Orthorhombic BaGa2S2Te2 from first principles

This crystal was modelled from BaGa2Se2Te2 (Cccm; itself a constructed crystal) by replacing Se by S.

Method
The geometry is from r2SCAN (our DFT code, 500 eV cutoff) under symmetry constraints. Single-point runs followed with the hybrid HSE06 (our DFT code). Values from PBEsol (our DFT code) follow a separate relaxation.

Computing times, on virtual CPUs of a shared AMD EPYC server
Method | k-points | One run
r2SCAN (our DFT code) | 5×5×3 | 1.7 min on 1 CPU
PBEsol (our DFT code) | 5×5×3 | 63 s on 1 CPU
r2SCAN+D3(BJ)-ATM (our DFT code) | 5×5×3 | 50 s on 1 CPU
TASK (GPAW) | 5×5×3 | not given
PBE0 (our DFT code) | 3×3×2 | 66 s on 2 CPUs
HSE06 (our DFT code) | 3×3×2 | 51 s on 2 CPUs
One run is the wall time to compute the 14-atom cell from scratch, at fixed geometry with those k-points, plus any analysis of its bands, orbitals and charges, which differs between methods.

Spin-orbit coupling is left out of the properties listed below, though the crystal holds Te. The formation energy's elemental references include the S8 molecule.

Structure
data_BaGa2S2Te2
_symmetry_space_group_name_H-M 'Cccm'
_symmetry_Int_Tables_number 66
_cell_length_a 6.487
_cell_length_b 11.826
_cell_length_c 11.572
_cell_angle_alpha 90
_cell_angle_beta 90
_cell_angle_gamma 90
loop_
_atom_site_label
_atom_site_fract_x
_atom_site_fract_y
_atom_site_fract_z
Ga1 0.0192 0.7384 0
S1 0.2719 0.6024 0
Te1 0.25 0.25 0.1697
Ba1 0 0 0.25

Ba has 4 S at 3.47 and 4 Te at 3.50 Å; Ga has 2 S at 2.30 to 2.32 and 2 Te at 2.63 Å.

Properties
Property | r2SCAN | HSE06 | PBEsol
Band gap (eV) | 1.65 | 2.18 | 1.23
Formation energy (eV/atom) | −1.146 | n/a | −0.962
Volume per atom (Å³) | 31.70 | n/a | 30.19
Mean static permittivity | 10.9 | n/a | 12.0
Bulk modulus (GPa) | n/a | n/a | 29
Harmonic-mean electron mass (m_e) | 0.418 | n/a | 0.385

In r2SCAN the gap is indirect; the valence edge is mainly Te p and S p; the conduction edge is mainly Ga s and S p. PBE0 typically makes a semiconductor's gap 0.5 eV too wide. The hybrid PBE0 in our DFT code disagrees on the band gap, giving 2.84 eV.

Stability
At 0 K, r2SCAN finds no imaginary vibration at the zone centre.